Relaxed structures from a DFT study of the gas-phase oxidative addition Ni(CO)3 + SiH4 → NiH(SiH3)(CO)3

They can include metastable forms and fragments. Learned potentials proposed many of the starting structures.

A free molecule (3 C, 4 H, 1 Ni, 3 O and 1 Si atoms, singlet), relaxed in ωB97X-D3(BJ):
12
pbc="F F F"
Ni 0.001 0.683 0.341
C -1.637 1.034 -0.341
O -2.665 1.28 -0.757
C 0.156 -0.115 1.957
O 0.253 -0.591 2.983
C 1.484 1.151 -0.583
O 2.415 1.469 -1.15
H 0.003 2.015 1.006
Si -0.002 -1.367 -0.682
H -1.139 -2.206 -0.213
H -0.122 -1.237 -2.16
H 1.253 -2.117 -0.4

An intermediate (3 C, 4 H, 1 Ni, 3 O and 1 Si atoms, singlet), relaxed in ωB97X-D3(BJ):
12
pbc="F F F"
Ni -0.413 0.607 0.095
C -0.219 2.192 0.993
O -0.109 3.186 1.534
C -0.113 0.836 -1.677
O 0.051 1.007 -2.791
C -2.039 -0.176 0.433
O -3.058 -0.647 0.613
Si 1.133 -1.386 0.081
H 1.87 -2.114 1.149
H 0.109 -2.309 -0.459
H 0.677 -0.192 0.992
H 2.113 -1.003 -0.961
